Relaxed structures: amorphous SiO2/HfO2 with an oxide layer of 50% C and 50% Cs

Each slab has the added oxide between SiO2 below and HfO2 above. Learned potentials melted, quenched and relaxed it. DFT then relaxed only its middle, for up to 12 steps.

A slab (C4Cs4Hf24O106Si24), relaxed in r2SCAN:
162
Lattice="10.5 0 0 0 10.5 0 0 0 30" pbc="T T F"
O 2.559 4.74 5.046
O 5.259 4.156 5.116
O 4.433 6.752 5.06
O 10.474 4.151 5.383
Si 4.066 5.213 5.494
O 2.59 8.597 5.493
O 5.955 1.586 5.601
O 5.133 9.379 5.556
O 7.864 3.404 5.794
O 10.284 9.016 5.771
Si 4.122 8.143 5.899
Si 6.244 3.152 5.981
Si 1.242 4.993 5.998
O 0.971 6.608 6.029
O 7.634 10.082 6.057
Si 6.064 0.06 6.215
Si 1.165 8.214 6.201
Si 9.262 3.897 6.458
Si 8.955 9.348 6.697
O 3.843 5.244 7.093
O 9.126 5.378 7.1
O 8.441 7.936 7.271
O 5.896 3.523 7.526
O 1.379 4.453 7.55
O 4.256 7.725 7.497
O 5.434 0.229 7.714
O 9.848 2.943 7.673
O 1.408 8.662 7.734
O 6.817 6.023 7.874
O 9.446 10.3 7.911
Si 8.358 6.497 7.95
Si 3.867 6.323 8.287
Si 0.545 3.571 8.647
Si 6.134 4.733 8.588
O 7.507 1.14 9.016
O 2.482 6.643 9.081
Si 5.918 0.787 9.175
Si 1.822 8.144 9.176
Si 8.877 0.321 9.318
O 4.857 5.503 9.311
O 1.492 2.561 9.498
O 8.894 6.552 9.489
O 7.199 4.124 9.608
O 5.153 2.06 9.847
O 10.331 4.43 9.816
O 10.126 1.015 10.032
O 0.456 8.279 10.046
O 2.927 8.998 9.985
O 5.665 10.071 10.228
O 8.423 9.662 10.364
Si 9.556 5.579 10.616
Si 0.947 1.645 10.744
Si 7.403 3.844 11.18
O 1.948 0.487 11.267
Si 4.86 2.481 11.447
O 8.217 2.481 11.419
Si 2.662 9.564 11.488
O 8.395 5.059 11.637
O 0.152 6.302 11.604
Si 0.277 7.92 11.619
O 3.409 2.895 11.797
O 5.936 3.724 11.831
Si 5.54 10.16 11.845
Si 8.395 9.618 11.977
O 0.296 2.35 12.073
O 5.526 1.209 12.295
O 1.643 8.524 12.294
O 4.09 9.511 12.259
O 9.422 8.407 12.362
Cs 3.49 5.637 12.466
O 6.848 9.378 12.454
Si 9.27 2.015 12.571
O 9.041 0.408 12.692
O 8.904 2.719 13.957
O 2.464 1.231 14.195
C 2.283 2.374 14.244
O 2.063 3.507 14.405
O 6.758 4.591 14.765
O 6.846 0.549 15.017
Hf 7.31 2.564 15.166
C 5.525 4.422 15.215
O 4.702 5.33 15.361
O 5.282 3.147 15.489
Cs 8.97 6.325 15.54
C 7.313 10.227 15.888
O 8.54 10.306 16.309
O 6.581 9.349 16.457
O 1.012 9.411 16.685
C 0.933 0.057 16.875
O 8.019 2.648 16.88
O 0.857 1.198 17.055
Cs 3.949 8.036 17.396
Cs 3.103 3.515 17.71
O 7.622 5.046 17.994
O 9.047 7.836 18.243
Hf 7.954 9.596 18.271
Hf 7.625 3.203 18.785
O 7.145 0.874 18.897
O 1.728 6.709 19.036
O 3.664 1.003 19.15
O 6.582 8.432 19.078
Hf 7.732 6.501 19.328
O 5.745 3.102 19.527
Hf 0.298 7.946 19.616
O 9.375 9.887 19.725
O 9.34 2.832 19.828
O 5.684 6.204 19.802
O 1.597 9.491 19.786
O 9.599 6.065 19.95
Hf 5.417 1.111 20.184
O 3.649 4.532 20.401
O 7.547 4.596 20.591
Hf 2.549 0.412 20.729
Hf 9.3 1.012 20.82
Hf 2.255 5.852 20.82
O 4.633 9.781 20.762
Hf 5.61 8.041 20.875
Hf 5.484 4.59 20.961
O 0.952 4.375 21.076
Hf 9.564 4.538 21.158
O 0.716 1.394 21.273
O 7.474 1.644 21.392
O 4.08 1.877 21.447
O 3.938 7.082 21.412
O 0.741 7.292 21.411
O 7.465 7.376 21.358
O 2.323 0.478 22.983
O 5.821 0.479 22.983
O 9.325 0.478 22.983
O 2.321 5.729 22.981
O 5.823 5.729 22.982
O 9.324 5.729 22.98
O 2.323 3.004 23.175
O 5.823 3.004 23.177
O 9.32 3.005 23.175
O 2.322 8.256 23.173
O 5.823 8.255 23.176
O 9.322 8.255 23.175
Hf 0.571 1.889 23.465
Hf 4.072 1.889 23.466
Hf 7.571 1.89 23.466
Hf 0.571 7.139 23.463
Hf 4.072 7.14 23.463
Hf 7.572 7.14 23.464
Hf 2.323 4.475 24.564
Hf 5.823 4.476 24.564
Hf 9.322 4.476 24.564
Hf 2.323 9.725 24.565
Hf 5.823 9.726 24.566
Hf 9.324 9.725 24.566
O 0.573 0.52 24.94
O 4.072 0.519 24.941
O 7.572 0.518 24.94
O 0.571 5.77 24.938
O 4.071 5.77 24.938
O 7.574 5.769 24.937
O 0.572 3.328 24.987
O 4.072 3.328 24.99
O 7.572 3.328 24.993
O 0.573 8.577 24.989
O 4.071 8.578 24.99
O 7.573 8.577 24.991

A slab (C4Cs4Hf24O106Si24), relaxed in r2SCAN:
162
Lattice="10.5 0 0 0 10.5 0 0 0 30" pbc="T T F"
O 8.712 0.802 5.085
O 0.924 1.578 5.199
O 3.072 6.178 5.24
O 3.571 0.845 5.252
O 9.361 3.34 5.327
O 2.744 3.464 5.34
O 8.337 8.736 5.526
O 6.132 10.405 5.483
O 0.664 5.128 5.648
Si 9.87 1.815 5.664
O 8.807 6.131 5.736
O 4.128 8.732 5.71
Si 2.43 1.911 5.768
Si 7.721 10.218 5.828
Si 2.249 4.91 5.889
Si 4.583 10.281 6.009
Si 9.651 4.77 6.07
Si 3.612 7.319 6.296
Si 8.448 7.494 6.566
O 4.711 6.505 7.175
O 9.931 1.533 7.268
O 7.008 7.413 7.26
O 2.352 7.602 7.306
O 2.51 1.845 7.396
O 7.852 10.403 7.441
O 2.392 4.998 7.514
O 4.439 0.126 7.612
O 9.295 4.494 7.643
O 9.434 7.773 7.844
O 7.606 2.42 7.937
O 6.715 4.896 8.024
Si 6.062 6.389 8.035
Si 8.604 1.15 8.121
Si 2.115 6.365 8.345
Si 3.667 1.329 8.414
Si 7.96 3.932 8.395
O 4.771 2.489 8.79
O 0.668 6.4 9.038
Si 9.851 7.274 9.33
O 9.051 0.825 9.615
O 3.134 6.53 9.57
O 5.837 6.808 9.579
O 2.959 0.942 9.834
O 7.25 9.142 9.886
O 8.303 3.729 9.96
O 3.056 3.921 10.054
O 8.738 6.364 10.103
Si 4.546 3.271 10.198
C 6.219 9.389 10.353
O 0.388 3.917 10.471
O 10.154 8.377 10.484
O 5.569 4.431 10.573
O 5.189 9.634 10.826
O 0.73 0.204 11.019
Si 5.622 5.997 10.966
Si 9.668 0.7 11.092
Si 9.433 3.612 11.098
Si 1.854 4.022 11.134
Si 2.89 6.763 11.144
O 2.393 8.289 11.295
Si 3.076 1.451 11.419
O 4.534 2.175 11.41
Si 8.437 6.159 11.703
O 9.454 2.149 11.788
O 1.965 5.546 11.77
O 4.36 6.569 11.794
Si 1.68 9.632 11.861
O 2.056 2.628 11.963
O 6.86 6.206 11.96
O 8.881 10.074 11.961
Si 9.729 8.697 12.072
O 9.063 4.75 12.199
O 2.86 0.136 12.362
O 9.018 7.367 12.612
O 0.608 8.989 12.903
O 5.181 3.262 14.559
O 8.76 9.791 14.747
Cs 7.888 2.308 14.934
O 0.899 3.044 15.074
Cs 2.304 5.954 15.507
Cs 2.258 0.402 15.609
Cs 7.437 7.142 15.551
C 4.864 3.209 15.775
C 9.436 9.867 15.802
C 0.545 3.332 16.229
O 9.752 0.541 16.292
O 4.74 2.034 16.374
O 4.681 4.346 16.434
O 9.856 8.77 16.382
O 10.414 4.465 16.465
O 0.815 2.584 17.27
O 8.708 6.606 18.19
O 0.728 6.673 18.162
O 3.499 6.665 18.218
O 5.983 6.7 18.173
O 3.512 10.091 18.232
O 5.983 10.073 18.202
O 6.106 3.13 18.286
O 8.936 3.109 18.305
O 0.781 10.071 18.256
Hf 9.988 1.218 18.402
O 3.536 3.117 18.404
O 8.73 10.078 18.385
Hf 4.869 1.416 18.497
Hf 4.854 4.836 18.528
Hf 9.948 5.005 18.461
Hf 10.087 8.399 18.545
Hf 4.828 8.39 18.687
O 1.047 4.702 19.66
Hf 2.152 6.602 19.709
Hf 2.168 10.134 19.745
O 1.024 1.499 19.766
Hf 7.482 3.111 19.773
Hf 7.393 6.635 19.775
Hf 7.367 10.131 19.813
Hf 2.257 3.083 19.86
O 6.284 1.373 19.997
O 6.305 4.897 19.99
O 1.064 8.349 20.014
O 6.254 8.366 20.109
O 3.577 1.317 20.227
O 8.817 1.35 20.217
O 3.562 4.92 20.226
O 8.824 4.916 20.212
O 8.821 8.302 20.221
O 3.549 8.364 20.246
O 2.417 3.105 21.901
O 7.671 3.123 21.9
O 2.422 6.594 21.907
O 7.674 6.623 21.899
O 2.416 10.118 21.91
O 7.669 10.112 21.908
O 4.946 3.114 22.088
O 10.194 3.116 22.102
O 4.947 6.611 22.09
O 10.201 6.617 22.099
O 4.941 10.115 22.104
O 10.195 10.114 22.115
Hf 3.825 1.366 22.39
Hf 9.082 1.366 22.393
Hf 3.826 4.861 22.385
Hf 9.082 4.869 22.386
Hf 3.833 8.36 22.388
Hf 9.082 8.364 22.398
Hf 1.166 3.112 23.489
Hf 6.41 3.119 23.481
Hf 1.165 6.608 23.491
Hf 6.415 6.614 23.481
Hf 1.166 10.112 23.498
Hf 6.413 10.116 23.489
O 0.015 1.367 23.923
O 2.456 1.365 23.867
O 5.263 1.371 23.914
O 7.702 1.373 23.855
O 0.012 4.867 23.919
O 2.455 4.852 23.861
O 5.261 4.865 23.91
O 7.702 4.873 23.852
O 0.017 8.359 23.928
O 2.457 8.356 23.855
O 5.266 8.362 23.912
O 7.705 8.365 23.864

A slab (C4Cs4Hf24O106Si24), relaxed in r2SCAN:
162
Lattice="10.5 0 0 0 10.5 0 0 0 30" pbc="T T F"
O 4.519 5.859 5.144
O 4.384 8.617 5.245
O 6.736 7.377 5.282
O 4.951 3.143 5.478
O 8.844 5.83 5.621
O 5.227 0.574 5.68
Si 5.155 7.275 5.666
O 8.979 3.137 5.82
O 2.621 10.382 5.932
O 0.638 4.596 6.077
Si 4.517 4.554 6.135
Si 8.043 7.101 6.217
Si 4.161 9.939 6.152
O 8.569 0.456 6.326
Si 9.541 4.578 6.336
O 9.036 8.365 6.279
O 1.422 2.11 6.387
Si 5.426 1.963 6.495
Si 8.461 1.982 6.841
O 3.075 4.313 6.828
Si 1.624 3.633 6.942
Si 1.598 0.597 6.968
O 6.899 2.22 7.061
Si 9.264 9.726 7.116
O 5.689 4.797 7.241
O 0.322 10.137 7.16
O 5.017 7.252 7.293
O 7.51 6.721 7.715
O 4.508 1.939 7.849
O 4.37 9.854 7.791
O 9.303 4.631 7.97
Si 6.006 6.187 8.014
O 9.339 2.092 8.223
O 2.257 0.732 8.446
O 1.1 3.578 8.495
Si 3.866 0.668 8.633
O 8.564 9.489 8.583
Si 10.008 3.449 8.855
O 5.521 6.115 9.545
O 10.334 7.675 9.945
Si 9.329 8.989 9.983
O 4.03 0.961 10.216
O 10.049 3.318 10.451
O 0.991 5.409 10.66
O 10.33 10.09 10.663
O 2.377 3.122 10.759
O 4.924 8.575 10.838
Si 5.204 6.949 10.899
O 8.059 8.521 10.874
Cs 6.617 3.137 11.149
Si 0.989 3.842 11.091
Si 0.034 6.599 11.169
O 2.238 8.946 11.293
Si 3.179 1.803 11.417
O 9.002 6.153 11.528
O 3.794 6.72 11.726
Si 1.074 10.034 11.742
O 1.856 0.918 11.843
O 6.466 6.545 11.807
Si 7.892 7.287 11.918
Si 3.634 8.403 11.888
O 8.067 0.623 12.326
O 4.157 2.25 12.544
O 0.658 7.073 12.589
O 0.749 3.853 12.713
O 0.48 9.549 13.19
C 7.758 0.353 13.422
O 8.008 7.931 13.37
O 3.944 8.934 13.382
O 10.123 2.042 13.459
C 0.104 3.116 13.626
O 7.501 3.637 13.872
Si 0.627 8.072 13.879
Cs 3.134 4.8 14.254
C 7.339 4.765 14.324
O 8.412 5.584 14.419
O 7.419 0.081 14.508
O 0.128 3.862 14.744
O 6.2 5.254 14.656
O 1.997 7.974 14.722
Si 8.386 7.208 14.798
O 9.956 7.681 14.925
Si 3.578 8.429 14.938
O 4.445 7.167 15.354
Cs 5.186 1.907 15.523
C 0.457 3.305 15.979
O 7.386 7.543 15.963
O 0.889 2.174 16.065
O 3.74 9.565 16.09
Hf 5.846 6.211 16.558
O 0.317 4.213 16.849
Cs 0.419 9.831 17.001
O 4.386 4.871 17.144
O 7.212 4.853 17.06
Hf 3.994 9.236 18.102
O 5.611 7.636 18.216
O 2.505 7.968 18.244
O 8.601 0.159 18.311
O 8.934 7.915 18.449
O 5.706 2.598 18.479
O 9.182 2.679 18.495
O 5.699 10.294 18.624
Hf 7.461 3.831 18.677
O 2.201 3.171 18.767
Hf 0.222 3.988 18.916
Hf 4.135 4 18.884
Hf 7.446 9.222 18.881
O 3.163 0.274 19.01
O 0.737 5.851 19.377
O 8.9 5.003 19.512
O 5.999 4.941 19.609
O 0.466 0.422 19.877
O 3.63 5.656 19.927
Hf 9.144 1.195 19.965
Hf 9.39 6.88 19.987
Hf 2.176 7.13 19.976
Hf 5.806 1.313 20.072
Hf 2.077 1.541 20.07
Hf 5.48 6.758 20.115
O 7.389 2.578 20.499
O 7.349 7.731 20.484
O 4 8.176 20.497
O 7.448 10.491 20.508
O 4.049 2.509 20.552
O 0.37 2.865 20.589
O 0.456 8.053 20.603
O 2.184 1.532 22.214
O 5.676 1.53 22.216
O 9.171 1.53 22.216
O 2.18 6.788 22.19
O 5.673 6.784 22.194
O 9.172 6.785 22.191
O 2.18 4.059 22.399
O 5.676 4.057 22.41
O 9.176 4.056 22.405
O 2.183 9.315 22.388
O 5.685 9.313 22.391
O 9.18 9.314 22.389
Hf 0.429 2.944 22.697
Hf 3.928 2.941 22.702
Hf 7.425 2.942 22.703
Hf 0.431 8.199 22.668
Hf 3.932 8.196 22.669
Hf 7.431 8.195 22.672
Hf 2.183 0.275 23.792
Hf 5.683 0.275 23.795
Hf 9.181 0.274 23.794
Hf 2.179 5.537 23.779
Hf 5.676 5.537 23.786
Hf 9.178 5.536 23.781
O 0.427 6.829 24.14
O 3.925 6.828 24.147
O 7.425 6.829 24.148
O 0.43 1.57 24.167
O 3.93 1.569 24.176
O 7.425 1.571 24.177
O 0.43 4.389 24.215
O 3.924 4.386 24.222
O 7.428 4.389 24.22
O 0.432 9.626 24.206
O 3.934 9.625 24.206
O 7.435 9.626 24.211

A slab (C4Cs4Hf24O106Si24), relaxed in r2SCAN:
162
Lattice="10.5 0 0 0 10.5 0 0 0 30" pbc="T T F"
O 7.79 6.24 5.085
O 4.939 6.402 5.137
O 10.41 6.859 5.075
O 6.233 4.165 5.31
O 9.533 4.225 5.416
O 0.733 9.463 5.447
O 2.525 7.428 5.46
O 2.498 0.951 5.625
Si 6.339 5.727 5.64
O 10.414 1.648 5.732
O 7.831 2.153 5.707
Si 9.263 5.832 5.668
Si 0.988 7.881 5.796
O 5.089 1.95 5.869
Si 1.001 0.464 6.073
Si 9.294 2.764 6.141
Si 6.422 2.822 6.178
Si 3.802 6.824 6.252
Si 3.625 1.691 6.537
O 2.949 3.075 7.024
O 6.349 5.993 7.247
O 4.55 7.909 7.217
O 3.467 5.588 7.286
O 9.305 6.053 7.292
O 0.857 7.606 7.398
O 1.061 4.887 7.635
O 0.977 0.293 7.679
O 7.126 8.416 7.722
O 3.947 0.714 7.77
O 9.174 3.035 7.765
O 6.599 3.22 7.765
Si 2.572 4.368 7.898
Si 0.24 6.236 8.028
Si 5.906 7.375 7.952
O 9.079 9.995 8.411
O 6.504 0.295 8.515
Si 7.905 3.385 8.742
Si 7.565 9.588 8.741
Si 0.054 10.423 8.939
Si 4.978 0.575 8.973
O 2.67 3.961 9.475
O 8.063 4.822 9.548
O 5.632 7.197 9.534
O 0.3 6.421 9.606
O 0.775 9.291 9.842
O 4.469 9.789 9.812
O 10.385 1.224 9.867
O 4.885 1.854 9.942
O 7.777 2.342 9.972
O 7.454 8.974 10.254
Si 6.428 7.827 10.807
Si 2.325 3.768 11.078
Si 8.137 5.295 11.129
Si 0.52 6.242 11.201
Si 0.098 1.466 11.449
Si 1.18 9.168 11.423
Si 4.216 9.608 11.401
Si 4.764 1.975 11.549
O 1.16 2.698 11.49
O 1.779 5.252 11.52
O 7.209 6.58 11.461
Si 7.736 2.493 11.587
O 2.776 8.959 11.62
O 9.618 5.613 11.664
O 3.722 3.218 11.782
O 5.381 8.538 11.846
O 0.621 7.709 11.884
O 7.702 4.043 12.038
O 0.643 0.061 12.097
O 9.118 1.791 12.117
O 6.293 1.992 12.148
O 4.216 0.552 12.152
O 7.958 8.891 13.87
O 1.542 9.031 14.432
O 1.731 3.83 14.461
C 7.371 9.716 14.45
Cs 3.58 7.113 14.936
O 6.789 0.055 15.006
Cs 9.846 1.915 15.536
Cs 9.684 7.045 15.511
Cs 4.18 1.898 15.56
C 1.656 9.469 15.614
C 1.75 4.221 15.664
O 6.21 6.905 15.914
O 2.833 9.656 16.103
O 2.921 4.451 16.235
O 6.794 4.658 16.159
O 0.616 4.44 16.286
O 0.536 9.692 16.276
C 6.234 5.786 16.427
O 5.422 5.831 17.769
O 5.325 0.507 18.001
O 8.778 0.467 18.018
O 8.807 3.216 18.091
O 5.303 3.3 18.146
O 8.85 5.712 18.063
O 5.323 8.544 18.121
O 8.77 8.477 18.101
O 1.814 0.5 18.167
O 1.806 5.746 18.209
O 1.832 3.22 18.269
O 1.814 8.478 18.267
Hf 3.504 4.506 18.362
Hf 0.093 9.772 18.427
Hf 3.511 9.781 18.426
Hf 7.116 4.473 18.452
Hf 0.114 4.551 18.461
Hf 7.051 9.813 18.52
Hf 5.283 1.882 19.617
Hf 8.825 1.862 19.619
Hf 8.836 7.115 19.62
Hf 5.335 7.167 19.581
Hf 1.818 1.835 19.684
Hf 1.833 7.087 19.68
O 3.706 5.978 19.769
O 7.033 5.979 19.826
O 0.02 0.722 19.88
O 3.605 0.714 19.885
O 7.051 0.734 19.908
O 0.039 5.989 19.927
O 7.09 3.243 20.088
O 0.02 3.254 20.096
O 3.586 3.264 20.089
O 0.019 8.508 20.086
O 3.597 8.512 20.086
O 7.064 8.516 20.103
O 1.817 2.104 21.774
O 5.314 2.103 21.774
O 8.815 2.103 21.775
O 1.813 7.354 21.775
O 5.316 7.354 21.777
O 8.815 7.354 21.777
O 1.819 4.629 21.967
O 5.315 4.628 21.971
O 8.816 4.627 21.974
O 1.817 9.879 21.97
O 5.318 9.878 21.97
O 8.815 9.877 21.975
Hf 0.067 3.515 22.258
Hf 3.566 3.514 22.259
Hf 7.065 3.515 22.259
Hf 0.066 8.764 22.262
Hf 3.566 8.766 22.259
Hf 7.066 8.764 22.264
Hf 5.317 0.849 23.358
Hf 8.816 0.85 23.359
Hf 1.817 0.851 23.357
Hf 1.818 6.099 23.357
Hf 5.316 6.099 23.36
Hf 8.817 6.099 23.36
O 0.067 2.141 23.728
O 3.566 2.143 23.73
O 7.062 2.142 23.73
O 0.066 7.389 23.732
O 3.562 7.393 23.729
O 7.066 7.392 23.735
O 0.069 4.949 23.783
O 3.567 4.952 23.786
O 7.064 4.953 23.784
O 0.067 10.202 23.784
O 3.567 10.203 23.784
O 7.065 10.202 23.788

A slab (C4Cs4Hf24O106Si24), relaxed in r2SCAN:
162
Lattice="10.5 0 0 0 10.5 0 0 0 30" pbc="T T F"
O 8.519 3.264 5.125
O 7.074 5.351 5.054
O 4.987 6.878 5.214
O 9.658 9.838 5.245
O 0.181 1.954 5.393
O 0.359 4.674 5.406
O 10.15 7.222 5.417
O 5.812 2.971 5.492
O 3.707 4.437 5.529
O 2.232 6.563 5.484
O 7.643 7.976 5.495
Si 7.146 3.866 5.722
Si 6.57 6.749 5.704
Si 9.993 3.36 5.816
Si 3.713 6.039 5.877
Si 9.18 8.419 5.921
Si 0.029 0.477 6.045
Si 0.732 6.16 5.985
O 3.584 1.677 6.137
Si 4.358 3.107 6.226
O 1.559 10.446 6.253
Si 2.772 0.63 7.096
O 7.267 3.893 7.347
O 6.54 6.491 7.293
O 9.819 3.483 7.428
O 9.779 0.637 7.489
O 3.912 6.239 7.481
O 9.44 8.628 7.54
O 0.684 6.24 7.615
O 3.672 9.899 7.697
O 4.418 3.445 7.796
O 2.139 1.494 8.324
Si 8.556 4.02 8.302
Si 5.299 6.483 8.305
O 8.817 5.601 8.625
Si 9.726 9.904 8.566
O 5.297 7.987 8.869
Si 10.296 6.203 8.964
Si 4.168 9.133 9.037
Si 4.444 3.952 9.311
O 5.434 5.276 9.388
O 0.605 10.203 9.472
O 8.344 3.11 9.619
O 8.453 9.989 9.564
Si 1.389 1.154 9.727
O 10.285 7.621 9.799
O 2.987 8.354 9.85
O 3.04 4.456 9.986
O 0.365 5.141 10.044
O 4.88 10.232 9.974
O 0.23 2.18 10.162
O 4.88 2.651 10.174
Si 9.292 2.537 10.81
O 2.562 1.313 10.86
Si 8.313 10.151 11.181
Si 3.928 2.096 11.392
Si 3.017 7.904 11.426
Si 10.416 7.881 11.426
O 8.661 1.21 11.515
Si 2.906 4.771 11.608
Si 0.016 5.01 11.639
Si 5.196 10.061 11.558
O 3.42 6.342 11.726
O 6.806 9.78 11.708
O 9.383 9.079 11.826
O 9.492 3.771 11.859
O 1.462 8.158 11.89
O 9.921 6.465 12.097
O 4.232 8.822 12.081
O 4.778 0.98 12.216
O 3.652 3.461 12.246
O 1.448 4.726 12.289
Cs 6.658 6.491 12.779
O 5.133 5.149 14.752
O 3.519 0.865 14.887
C 4.594 1.268 15.097
O 5.665 1.679 15.248
O 3.196 4.069 15.209
O 8.037 6.117 15.206
O 9.731 4.643 15.403
C 4.261 4.557 15.548
O 6.208 8.023 15.613
C 8.63 5.06 15.741
Cs 0.936 2.18 16.329
C 5.123 8.301 16.324
Hf 6.259 6.03 16.441
Cs 1.337 6.982 16.367
O 4.445 7.259 16.636
O 7.849 4.516 16.671
O 4.876 9.467 16.721
O 4.701 4.595 16.808
Cs 8.017 9.861 17.386
O 6.56 6.289 18.348
O 10.241 8.397 18.404
O 10.19 0.686 18.536
O 2.663 0.642 18.601
O 5.875 0.754 18.609
O 2.6 3.335 18.642
O 9.807 3.324 18.609
O 2.677 8.615 18.612
O 2.627 5.816 18.711
O 9.804 5.796 18.692
O 6.213 3.641 18.795
Hf 4.333 10.011 18.887
Hf 4.322 4.412 19.037
Hf 8.119 4.485 18.973
Hf 1.02 9.751 19.109
Hf 0.936 4.502 19.223
O 4.772 8.313 19.939
Hf 9.693 1.785 20.148
Hf 2.792 7.226 20.141
Hf 9.777 7.303 20.08
O 7.99 8.279 20.056
Hf 2.656 1.916 20.233
Hf 6.311 1.921 20.173
Hf 6.425 7.187 20.257
O 4.408 2.996 20.43
O 8.049 3.072 20.363
O 4.526 5.792 20.547
O 7.98 0.645 20.634
O 0.939 3.057 20.578
O 7.958 5.731 20.612
O 1.04 8.335 20.59
O 1.011 0.532 20.718
O 4.325 0.464 20.67
O 1.007 5.835 20.691
O 2.736 1.699 22.315
O 6.241 1.696 22.315
O 9.739 1.699 22.318
O 2.735 6.95 22.317
O 6.24 6.946 22.312
O 9.741 6.947 22.312
O 2.739 4.42 22.511
O 6.239 4.419 22.505
O 9.74 4.419 22.514
O 2.738 9.671 22.514
O 6.24 9.668 22.508
O 9.738 9.67 22.509
Hf 0.987 0.286 22.8
Hf 4.49 0.283 22.797
Hf 7.989 0.285 22.799
Hf 0.99 5.535 22.8
Hf 4.489 5.534 22.796
Hf 7.99 5.533 22.795
Hf 2.739 2.947 23.901
Hf 6.239 2.948 23.898
Hf 9.738 2.948 23.904
Hf 2.738 8.198 23.902
Hf 6.239 8.196 23.898
Hf 9.738 8.197 23.898
O 0.989 1.653 24.275
O 4.488 1.651 24.269
O 7.989 1.653 24.274
O 0.989 4.096 24.328
O 4.49 4.093 24.323
O 7.985 4.096 24.325
O 0.987 6.903 24.275
O 4.491 6.9 24.27
O 7.99 6.902 24.268
O 0.986 9.345 24.326
O 4.49 9.342 24.324
O 7.988 9.344 24.325

A slab (C4Cs4Hf24O106Si24), relaxed in r2SCAN:
162
Lattice="10.5 0 0 0 10.5 0 0 0 30" pbc="T T F"
O 1.726 0.815 5.071
O 8.563 4.352 5.125
O 8.873 7.211 5.204
O 9.904 9.843 5.192
O 4.494 1.259 5.27
O 7.326 1.817 5.395
O 9.898 2.016 5.429
O 2.766 3.223 5.452
Si 0.227 0.651 5.733
O 5.592 3.574 5.676
O 6.58 5.995 5.733
Si 2.967 1.622 5.763
Si 8.563 2.838 5.81
Si 8.208 5.837 5.78
Si 5.797 2.002 5.938
O 1.761 5.754 5.957
Si 9.53 8.482 6.02
Si 2.728 4.519 6.406
Si 5.654 4.928 6.542
O 0.451 7.987 6.574
O 4.114 5.325 6.667
Si 1.43 6.865 7.108
O 8.553 8.902 7.233
O 0.432 0.506 7.349
O 2.876 1.287 7.357
O 8.455 3.114 7.424
O 8.64 5.703 7.351
O 5.712 1.647 7.509
O 2.737 7.598 7.738
O 2.188 3.916 7.821
O 6.353 4.644 7.988
Si 7.969 4.474 8.198
Si 1.719 0.686 8.332
O 0.811 6.047 8.36
Si 8.082 9.222 8.73
O 6.681 10.021 8.651
Si 5.961 0.941 8.918
Si 1.648 4.829 9.026
O 2.194 9.79 8.976
Si 2.801 8.328 9.183
O 1.374 1.601 9.622
O 7.885 7.83 9.553
O 9.115 10.151 9.591
O 8.352 4.512 9.745
O 4.341 8.265 9.706
O 4.614 0.669 9.79
O 6.866 1.929 9.831
O 2.937 5.323 9.907
O 0.615 4.152 10.034
O 1.942 7.631 10.41
Si 1.376 1.388 11.24
Si 2.595 6.323 11.161
Si 7.76 7.74 11.174
Si 9.258 10.298 11.217
Si 8.245 4.677 11.347
Si 4.71 8.205 11.296
Si 4.356 0.607 11.409
Si 7.007 1.947 11.455
O 0.289 0.216 11.581
O 6.268 8.151 11.593
O 2.892 1.171 11.721
Si 0.63 4.215 11.652
O 7.841 6.204 11.687
O 8.264 0.967 11.785
O 8.831 8.818 11.773
O 7.253 3.504 11.904
O 3.928 6.89 11.905
O 4.245 9.591 11.957
O 5.596 1.421 12.084
O 0.981 2.712 12.09
O 9.635 4.499 12.138
O 1.613 5.442 12.111
Cs 5.754 6.057 14.473
O 2.104 0.477 14.924
O 0.03 9.892 14.933
C 1.076 10.418 14.946
O 7.744 8.652 15.106
O 2.471 6.042 15.39
O 6.945 0.312 15.458
C 7.139 9.571 15.692
C 2.961 6.288 16.477
O 3.997 7.103 16.549
Cs 9.903 7.128 16.564
Cs 4.469 1.531 16.757
O 5.587 4.13 16.823
O 6.338 9.137 16.818
Cs 8.502 2.515 17.223
O 6.928 5.84 17.351
C 6.08 4.923 17.645
O 2.521 5.804 17.574
O 3.011 9.748 17.732
Hf 4.662 8.652 17.812
O 5.795 4.843 18.953
O 5.504 10.381 19.028
O 8.425 0.546 19.134
O 8.582 7.842 19.122
O 0.698 0.843 19.197
O 0.741 4.335 19.234
O 8.572 4.626 19.159
O 0.899 7.815 19.315
O 3.387 7.772 19.308
O 5.954 7.772 19.265
Hf 7.369 9.488 19.542
Hf 1.775 2.575 19.611
Hf 2.129 6.002 19.643
Hf 7.469 6.178 19.578
Hf 2.118 9.613 19.575
O 3.247 3.996 19.719
O 3.211 1.183 19.778
Hf 9.748 0.77 20.725
Hf 4.825 0.641 20.791
Hf 4.844 4.382 20.822
Hf 9.795 4.359 20.755
Hf 9.982 7.853 20.81
O 8.966 2.567 20.949
Hf 4.682 7.778 20.902
O 5.601 2.534 21.143
O 3.572 6.052 21.095
O 8.787 6.184 21.141
O 3.532 9.507 21.063
O 8.722 9.481 21.103
O 6.12 6.019 21.242
O 0.83 6.053 21.241
O 0.771 9.596 21.236
O 0.996 2.588 21.326
O 6.124 9.508 21.308
O 10.159 0.802 22.947
O 10.161 4.302 22.946
O 10.159 7.803 22.947
O 4.908 0.803 22.953
O 4.911 4.302 22.952
O 4.909 7.804 22.952
O 2.187 0.803 23.146
O 7.436 0.804 23.149
O 2.19 4.303 23.145
O 7.438 4.304 23.149
O 2.188 7.802 23.146
O 7.436 7.806 23.15
Hf 1.076 2.553 23.43
Hf 6.325 2.554 23.438
Hf 1.077 6.051 23.43
Hf 6.327 6.054 23.436
Hf 1.075 9.553 23.43
Hf 6.323 9.554 23.439
Hf 3.659 0.802 24.537
Hf 8.912 0.803 24.534
Hf 3.662 4.302 24.536
Hf 8.914 4.303 24.534
Hf 3.66 7.801 24.536
Hf 8.912 7.803 24.533
O 4.956 2.552 24.909
O 10.207 2.554 24.901
O 4.957 6.052 24.906
O 10.208 6.051 24.901
O 4.955 9.553 24.911
O 10.207 9.553 24.904
O 2.515 2.554 24.959
O 7.767 2.554 24.962
O 2.516 6.053 24.96
O 7.768 6.056 24.961
O 2.514 9.553 24.958
O 7.767 9.555 24.962
